Relaxed surfaces of Y3CuSiS7 (P63)

Miller indices refer to the conventional cell with roughly a = 9.9 Å, c = 5.7 Å. A slab's termination, or an adsorbate's site, needn't be the most stable one. Unless it was free, the lattice is the bulk crystal's, which may come from another functional.

A (10-10) slab (4 Cu, 28 S, 4 Si and 12 Y atoms), relaxed in r2SCAN:
48
Lattice="5.7043 0 0 0 9.8865 0 0 0 32.0179" pbc="T T F"
S 1.229 1.594 7.658
S 1.243 7.994 8.121
Si 0.49 0.009 8.799
Y 0.122 5.61 8.975
S 4.098 9.856 8.978
S 2.848 5.217 9.288
Y 2.759 2.322 9.759
S 5.54 3.253 10.301
Y 2.844 7.901 10.537
S 1.306 0.234 10.823
S 5.585 7.022 11.058
Cu 2.696 4.926 11.549
Cu 5.472 4.911 11.776
S 2.69 2.873 12.474
S 4.209 9.552 12.673
Y 5.701 2.007 12.789
S 2.714 6.616 13.037
Y 0.041 7.331 13.759
S 5.561 4.565 13.953
S 1.266 9.882 14.608
Si 3.364 9.878 14.594
Y 2.845 4.425 14.744
S 4.218 1.82 15.276
S 4.22 8.355 15.833
S 1.367 6.475 16.185
S 1.366 3.123 16.742
Y 5.697 0.518 17.274
S 4.118 4.948 17.41
Si 0.512 4.952 17.424
S 2.709 0.378 18.065
Y 2.893 7.499 18.259
S 5.566 8.214 18.981
Y 2.848 2.936 19.229
S 1.357 5.277 19.345
S 5.543 2.07 19.544
Cu 2.62 0.032 20.242
Cu 5.548 0.017 20.469
S 2.732 7.808 20.96
S 4.158 4.709 21.195
Y 5.696 6.929 21.481
S 2.687 1.69 21.717
Y 5.611 2.621 22.259
S 5.701 9.612 22.73
S 1.246 4.974 23.04
Y 2.974 9.22 23.043
Si 3.342 4.935 23.219
S 4.095 6.835 23.897
S 4.081 3.349 24.36

A (10-11) slab (6 Cu, 42 S, 6 Si and 18 Y atoms), relaxed in r2SCAN with the first 31 atoms held:
72
Lattice="9.8865 0 0 4.9432 10.2881 0 0 0 30.7108" pbc="T T F"
Y 6.991 8.83 12.319
S 9.886 0.696 12.397
Cu 9.886 7.77 12.721
S 4.943 4.652 13.188
S 11.957 7.149 13.242
Y 4.453 1.75 13.608
S 8.154 6.662 13.566
Si 9.886 1.86 14.145
S 8.358 3.348 14.171
S 6.676 0.27 14.398
S 1.825 2.922 14.455
Y 10.377 5.364 14.628
S 5.239 7.897 14.568
S 7.816 10.071 14.722
Si 4.943 5.817 14.936
Cu 9.886 9.352 15.095
S 9.591 0.718 15.923
Y 12.782 8.572 15.918
S 3.119 5.694 16.036
S 4.605 2.522 16.325
S 6.472 5.268 16.32
S 10.224 7.574 16.386
Y 7.482 7.865 16.389
Y 7.348 2.412 16.595
Y 2.048 1.704 17.066
S 9.886 3.858 17.144
Cu 4.943 0.645 17.469
S 4.943 7.815 17.936
S 7.014 0.024 17.989
S 8.154 9.825 18.314
Y 4.453 4.913 18.356
S 5.001 7.81 7.479
S 4.947 1.254 8.432
Si 4.958 8.923 9.101
S 8.516 0.312 9.291
Y 9.296 9.017 9.261
S 5.309 4.628 9.646
S 6.795 10.06 9.597
S 11.538 7.58 9.655
Si 4.977 2.565 10.027
Y 10.44 1.972 10.177
S 7.817 6.994 10.162
Cu 9.906 6.298 10.391
Y 3.064 5.628 11.074
S 4.654 7.93 11.091
S 3.11 2.685 11.164
S 10.115 4.342 11.366
S 6.514 2.126 11.503
Y 7.367 4.807 11.639
Y 12.32 9.582 11.659
S 9.521 9.773 11.784
Si 9.9 5.009 18.924
S 6.626 3.314 19.128
S 8.396 6.499 19.07
S 11.726 6.063 19.242
Y 10.471 8.524 19.216
S 2.905 2.85 19.356
S 10.1 0.672 19.505
Cu 4.933 2.051 19.893
Si 4.909 8.834 19.878
Y 7.646 1.23 20.686
S 9.607 3.852 20.715
Y 2.572 0.543 20.928
S 12.94 8.76 20.908
S 5.189 0.153 21.11
S 4.598 5.376 21.145
Y 7.159 5.081 21.161
S 6.489 8.323 21.225
Y 2.259 4.359 21.46
Cu 4.878 3.275 22.326
S 7.049 2.965 22.69
S 2.893 2.354 22.905

A (11-21) slab (6 Cu, 42 S, 6 Si and 18 Y atoms), relaxed in r2SCAN with the first 28 atoms held:
72
Lattice="11.4141 0 0 -1.4309 11.3241 0 0 0 28.3217" pbc="T T F"
S 5.916 4.607 12.137
S 0.93 6.448 12.311
S 8.842 6.709 12.44
Cu 7.004 7.944 12.637
Y 9.561 0.854 12.853
S 9.974 10.096 12.998
Si 0.251 4.601 13.135
Y 3.622 5.779 13.122
S 1.844 9.646 13.2
Y 4.622 9.87 13.173
S 4.909 1.252 13.627
S 1.999 3.655 13.913
Y 2.08 0.689 14.35
S 5.547 7.51 14.26
Y -0.351 7.922 14.299
S 7.962 2.865 14.402
Cu 8.429 9.561 14.505
Y 7.555 5.613 14.619
S 10.508 5.139 14.845
S 6.68 10.898 14.818
Si 5.958 2.443 15.003
S 11.037 1.675 15.121
S 5.057 4.348 15.334
S 2.052 6.644 15.495
S 8.766 7.841 15.872
S 3.781 9.682 16.046
S 0.278 9.942 16.175
Cu 9.855 11.178 16.373
S 3.79 7.398 7.76
S 6.346 11.229 7.906
S 9.604 3.018 8.426
Cu 4.869 5.614 8.417
S 5.893 3.721 8.735
Si 8.763 1.17 9.205
Y 5.39 9.029 9.205
S 7.424 7.148 9.276
Y 2.178 6.818 9.696
Y 0.492 2.541 9.842
S 0.48 9.065 9.895
S 10.56 0.253 10.01
S 2.533 4.197 10.115
Y 7.941 4.525 10.273
S 3.516 10.917 10.409
Cu 5.792 6.413 10.738
Y 4.796 2.455 10.807
Y 9.094 8.813 10.774
S 7.651 1.811 10.957
Si 1.596 10.366 11.182
S 4.027 7.717 11.268
S 2.241 1.045 11.406
S 6.751 9.856 11.501
S 10.44 3.462 11.822
Y 0.86 3.873 16.556
S 2.712 1.964 16.829
Y 6.509 8.915 16.832
Y 8.976 1.841 16.872
Si 3.091 7.822 16.954
S 6.151 1.702 17.056
S 8.134 4.817 17.12
S 4.839 6.866 17.727
S 8.194 10.799 17.885
Y 5.77 4.309 18.043
Y 2.006 10.911 17.958
Cu 1.054 1.394 18.36
S 10.834 2.88 18.418
Y 10.198 8.887 18.421
S 1.95 8.291 18.635
Si 8.478 5.934 19.033
S 10.549 6.266 19.081
S 7.72 7.92 19.158
S 0.066 10.961 19.635
S 7.26 4.644 20.193

A (30-31) slab (8 Cu, 56 S, 8 Si and 24 Y atoms), relaxed in r2SCAN with the first 39 atoms held:
96
Lattice="9.8865 0 0 4.9432 19.1353 0 0 0 27.2509" pbc="T T F"
S 3.211 3.058 11.414
Cu 4.943 6.151 11.406
S 11.711 14.286 11.489
S 13.005 17.476 11.486
S 10.182 4.627 11.67
Si 9.886 13.21 11.746
Y 11.934 9.422 11.807
S 6.472 17.247 11.944
S 9.886 1.125 12.083
Y 7.838 5.883 12.507
Cu 4.943 8.702 12.682
S 6.676 11.955 12.755
Y 5.434 2.457 12.979
Si 9.886 3.004 13.023
Y 2.539 5.502 13.267
S 12.759 11.693 13.278
S 4.605 14.866 13.311
S 5.281 5.248 13.41
S 7.014 8.421 13.442
S 9.886 16.433 13.359
S 3.414 0.481 13.583
Y 7.348 14.904 13.599
S 9.591 13.101 13.857
Y 14.339 17.949 13.887
S 6.768 0.252 14.041
S 8.062 3.442 14.038
S 3.211 8.159 13.966
Cu 4.943 11.253 13.959
S 10.182 9.729 14.222
Si 9.886 18.311 14.299
Y 11.934 14.524 14.359
S 1.529 3.213 14.496
S 9.886 6.227 14.635
Y 7.838 10.984 15.06
Cu 4.943 13.804 15.235
S 6.676 17.056 15.307
Y 5.434 7.559 15.532
Si 9.886 8.105 15.575
Y 12.425 10.604 15.82
S 6.971 2.057 7.81
S 4.503 5.086 8.197
S 2.616 1.926 8.323
S 9.748 5.831 8.313
S 8.261 9.116 8.414
Cu 4.863 1.589 8.58
Y 7.174 4.624 8.571
S 11.703 8.868 8.686
Y 4.258 7.717 9.091
Si 9.826 7.905 9.076
S 5.168 18.485 9.084
Y 2.098 4.331 9.313
S 4.895 14.936 9.661
Y 7.782 0.79 9.999
Cu 4.891 3.733 10.071
S 6.642 6.859 10.214
S 10.079 19.074 10.305
Si 4.948 16.858 10.449
Y 2.392 0.542 10.6
S 4.681 9.934 10.678
S 9.933 11.319 10.83
Y 10.409 16.489 10.827
S 6.992 3.346 10.913
S 2.83 6.612 10.895
S 8.462 14.555 10.904
Y 7.57 9.647 11.042
S 9.675 7.876 11.255
Y 4.444 12.92 11.485
S 12.789 16.756 15.664
S 4.918 2.547 15.799
S 7.044 13.589 15.897
S 9.557 0.943 16.062
S 7.203 5.593 16.143
S 5.251 10.402 16.13
Y 2.379 0.587 16.198
Y 9.219 3.93 16.284
S 9.627 18.208 16.401
S 8.04 8.638 16.542
S 13.116 13.239 16.525
Cu 4.924 16.379 16.537
S 10.055 15.034 16.827
Y 6.972 0.614 16.869
Si 5.743 4.242 16.876
S 11.494 8.275 16.938
S 9.937 11.558 17.079
S 4.177 5.6 17.202
Y 7.657 16.115 17.709
Y 5.639 12.871 17.89
Cu 14.682 18.76 18.029
S 7.209 3.096 18.074
Si 9.887 13.342 18.197
Y 12.376 15.695 18.177
S 5.16 15.381 18.539
S 6.985 18.598 18.523
S 12.657 18.269 18.89
S 7.975 13.686 19.162
S 11.388 13.67 19.626
